Relaxed point defects in AsS (P21/c)

Each is one defect in a periodic cell, named by the atoms that it adds and removes. Nearby atoms may have rearranged, and its site needn't be the most stable one. Unless it was free, the lattice is the bulk crystal's, which may come from another functional.

One S vacancy (As32S31), relaxed in r2SCAN+rVV10:
63
Lattice="7.1427 -9.9625 -0.0012 -7.1427 -9.9625 0.0012 6.5984 0 -11.1014" pbc="T T T"
As 11.564 -11.401 -11.06
As 5.025 -14.867 -10.254
S 1.644 -6.392 -10.283
S 8.768 -6.38 -10.315
S 6.426 -11.477 -10.218
As 4.921 -4.857 -10.18
S 6.467 -1.522 -10.098
S 4.462 -18.258 -9.393
S 10.132 -11.807 -9.37
S 4.509 -8.308 -9.399
S 3.181 -11.876 -9.269
As 6.749 -3.516 -9.071
As 6.551 -13.336 -9.002
As 3.451 -3.826 -8.392
As 4.16 -13.609 -8.282
As 6.453 -8.779 -8.307
As -0.704 -8.64 -8.319
As 3.152 -8.539 -7.597
As 10.277 -8.518 -7.561
S -0.363 -6.664 -7.264
S 5.385 -3.443 -7.256
S 6.918 -6.864 -7.216
As 4.991 -9.953 -6.603
As -2.094 -9.828 -6.566
S 3.329 -16.543 -6.415
S 1.211 -11.285 -6.361
S 8.27 -11.298 -6.373
S 3.425 -6.618 -6.435
As 1.173 -13.431 -5.588
As 1.087 -3.481 -5.588
As 5.383 -16.433 -5.502
As 5.481 -6.589 -5.508
S 5.458 -8.767 -4.806
S -1.656 -8.632 -4.772
S 3.203 -13.373 -4.608
As 1.65 -10.053 -4.588
As 8.719 -10.058 -4.608
S 3.134 -3.425 -4.634
S -0.31 -13.107 -3.927
S 6.763 -13.092 -3.92
S 1.163 -16.527 -3.791
S 1.177 -6.545 -3.826
As -3.74 -11.434 -3.531
As 3.452 -11.431 -3.484
As 0.128 -11.16 -2.885
As 7.227 -11.148 -2.87
As 3.132 -16.167 -2.704
As 3.139 -6.183 -2.722
As -0.163 -6.407 -1.999
As -0.155 -16.378 -1.949
S 2.038 -11.592 -1.717
S -3.575 -8.183 -1.721
S 3.571 -8.158 -1.732
S 2.016 -1.632 -1.74
S 0.085 -8.401 -0.964
S 0.084 -18.373 -0.912
As 1.725 -15.063 -0.904
As 1.71 -5.09 -0.93
S -2.185 -13.553 -0.837
S 5.002 -13.524 -0.796
As -2.229 -11.442 -0.025
As -4.993 -8.523 -0.006
As 2.136 -8.511 -0.029

One S vacancy (As32S31, charge -2), loosely relaxed in r2SCAN+rVV10:
63
Lattice="7.1427 -9.9625 -0.0012 -7.1427 -9.9625 0.0012 6.5984 0 -11.1014" pbc="T T T"
As 4.552 -11.394 -11.026
S 8.698 -6.34 -10.418
S 8.787 -16.069 -10.271
S 6.497 -1.65 -10.197
As 4.786 -14.876 -10.073
S 6.573 -11.661 -10.055
As 4.969 -4.989 -10.101
S 4.505 -8.6 -9.579
S 10.137 -11.932 -9.462
S 11.651 -8.459 -9.41
S 3.026 -11.759 -9.336
As 6.679 -13.622 -8.975
As 6.79 -3.58 -9.042
As 6.287 -8.855 -8.406
As 3.475 -3.889 -8.379
As 3.337 -13.717 -8.33
As -0.693 -8.783 -8.25
As 10.255 -8.555 -7.616
S 6.811 -6.782 -7.431
S -0.312 -6.794 -7.262
S 5.397 -3.358 -7.267
S 5.3 -13.401 -7.182
As 2.908 -8.881 -6.925
S 3.329 -16.53 -6.573
As -2.169 -9.829 -6.463
S 8.301 -11.409 -6.441
As 5.035 -9.924 -6.398
S 3.414 -6.709 -6.409
S 0.939 -11.352 -6.254
As 5.358 -16.374 -5.591
As 5.539 -6.498 -5.626
As 1.146 -3.537 -5.53
As 1.064 -13.426 -5.363
As 8.85 -10.075 -4.785
As 1.706 -9.826 -4.75
S 5.681 -8.577 -4.737
S -1.765 -8.522 -4.73
S 3.229 -3.453 -4.652
S 3.172 -13.25 -4.56
S 1.311 -6.46 -3.968
S 6.921 -13.024 -3.794
S 1.276 -16.698 -3.655
As -3.565 -11.401 -3.699
As 3.455 -11.199 -3.604
S -0.257 -13.314 -3.528
As 7.433 -11.018 -2.906
As 3.237 -6.129 -2.783
As -0.022 -11.23 -2.682
As 3.001 -16.23 -2.313
As -0.106 -6.32 -2.193
As -0.25 -16.407 -1.988
S 2.049 -11.408 -1.792
S -4.857 -11.34 -1.833
S 3.608 -8.106 -1.78
S 0.079 -8.313 -1.189
As 1.739 -5.032 -1.048
S 0.331 -18.271 -0.851
As 1.473 -14.821 -0.92
S -2.116 -3.775 -0.787
S -2.164 -13.602 -0.715
As -4.618 -7.981 -0.426
As 2.07 -8.478 -0.16
As 4.99 -11.589 -0.049

One S vacancy (As32S31, charge +1, atomic moments summing to 0.6 μB), relaxed in r2SCAN+rVV10:
63
Lattice="7.1427 -9.9625 -0.0012 -7.1427 -9.9625 0.0012 6.5984 0 -11.1014" pbc="T T T"
As 11.65 -11.402 -11.074
As 8.791 -8.49 -11.072
S 8.712 -15.795 -10.417
S 8.781 -6.339 -10.317
As 4.935 -4.839 -10.151
S 6.564 -1.543 -10.166
As 4.867 -14.887 -10.076
S 6.435 -11.56 -10.141
S 4.586 -18.365 -9.378
S 2.937 -11.83 -9.424
S 10.201 -11.748 -9.376
S 4.429 -8.394 -9.419
As 6.803 -3.52 -9.094
As 6.686 -13.498 -9.003
As 3.371 -13.773 -8.362
As 3.496 -3.747 -8.372
As 6.401 -8.765 -8.319
As -0.631 -8.778 -8.211
As 10.324 -8.551 -7.603
As 3.09 -8.541 -7.59
S 6.858 -6.813 -7.305
S 5.459 -3.371 -7.269
S 5.297 -13.337 -7.221
S -0.241 -6.797 -7.213
S 3.389 -16.535 -6.527
As -2.128 -9.862 -6.464
As 4.961 -9.872 -6.544
S 3.357 -6.561 -6.525
S 8.233 -11.425 -6.426
S 1.177 -11.383 -6.244
As 5.418 -16.414 -5.552
As 5.411 -6.474 -5.61
As 1.184 -13.526 -5.507
As 1.092 -3.558 -5.519
As 8.771 -10.109 -4.756
S 5.43 -8.611 -4.801
S -1.734 -8.575 -4.715
S 3.171 -3.469 -4.639
S 3.22 -13.454 -4.518
As 1.623 -10.15 -4.47
S 1.226 -16.687 -3.783
S -0.251 -13.254 -3.774
S 6.883 -13.095 -3.766
S 1.154 -6.632 -3.821
As -3.631 -11.415 -3.686
As 3.48 -11.5 -3.415
As 7.366 -11.085 -2.888
As 0.142 -11.281 -2.746
As 3.117 -6.232 -2.745
As 2.977 -16.115 -2.54
As -0.318 -16.48 -2.101
As -0.177 -6.484 -1.985
S -4.917 -11.348 -1.811
S 3.58 -8.194 -1.72
S 2.088 -11.692 -1.602
As 1.398 -14.757 -1.176
As 1.691 -5.112 -0.977
S 0.345 -18.226 -0.887
S 0.133 -8.445 -0.904
S -2.185 -13.674 -0.756
S 5.024 -13.534 -0.792
As -4.643 -7.724 -0.496
As -2.206 -11.509 -0.002

One S vacancy (As32S31, charge -1, atomic moments summing to 0.5 μB), loosely relaxed in r2SCAN+rVV10:
63
Lattice="7.1427 -9.9625 -0.0012 -7.1427 -9.9625 0.0012 6.5984 0 -11.1014" pbc="T T T"
As 4.396 -11.513 -11.089
S 8.716 -16.297 -10.322
S 8.765 -6.277 -10.334
S 6.453 -11.568 -10.158
S 6.497 -1.574 -10.18
As 4.907 -14.908 -10.114
As 4.895 -4.865 -10.081
S 2.968 -11.866 -9.393
S 10.119 -11.784 -9.433
S 4.477 -8.402 -9.384
S 4.579 -18.38 -9.335
As 6.74 -13.527 -9.05
As 6.727 -3.492 -9.026
As 3.417 -3.738 -8.35
As 3.447 -13.821 -8.347
As -0.587 -8.826 -8.301
As 6.445 -8.764 -8.288
As 3.135 -8.541 -7.56
As 10.346 -8.682 -7.514
S -0.235 -6.837 -7.263
S 6.897 -6.786 -7.308
S 5.386 -13.385 -7.241
S 5.345 -3.251 -7.233
S 3.427 -16.577 -6.523
As 5.017 -9.848 -6.494
S 3.404 -6.553 -6.511
S 1.13 -11.436 -6.386
S 8.306 -11.301 -6.374
As -2.107 -9.577 -6.082
As -1.717 -7.176 -5.554
As 5.466 -6.442 -5.601
As 1.187 -13.539 -5.517
As 1.148 -3.457 -5.536
S 5.488 -8.568 -4.768
As 1.512 -10.1 -4.69
As 8.812 -9.994 -4.665
S 3.231 -13.358 -4.573
S 3.205 -3.34 -4.609
S 1.264 -16.498 -3.892
S 1.153 -6.575 -3.851
S -0.275 -13.161 -3.832
S 6.855 -13.089 -3.833
As -3.659 -11.299 -3.567
As 3.399 -11.344 -3.565
As 0.092 -11.171 -2.862
As 7.293 -11.096 -2.853
As 3.113 -6.15 -2.757
As 3.193 -16.103 -2.74
As -0.125 -16.364 -2.097
As -0.184 -6.403 -2.027
S 2.054 -11.482 -1.743
S -3.528 -8.099 -1.725
S 3.613 -8.089 -1.725
S 2.082 -1.525 -1.743
S 0.088 -18.326 -1.008
As 1.698 -15.033 -0.975
As 1.671 -5.041 -0.988
S 0.127 -8.359 -0.922
S -2.171 -13.66 -0.77
S -2.145 -3.648 -0.762
As 4.992 -11.449 -0.014
As -5.027 -8.473 -0.028
As 2.193 -8.423 -0.01
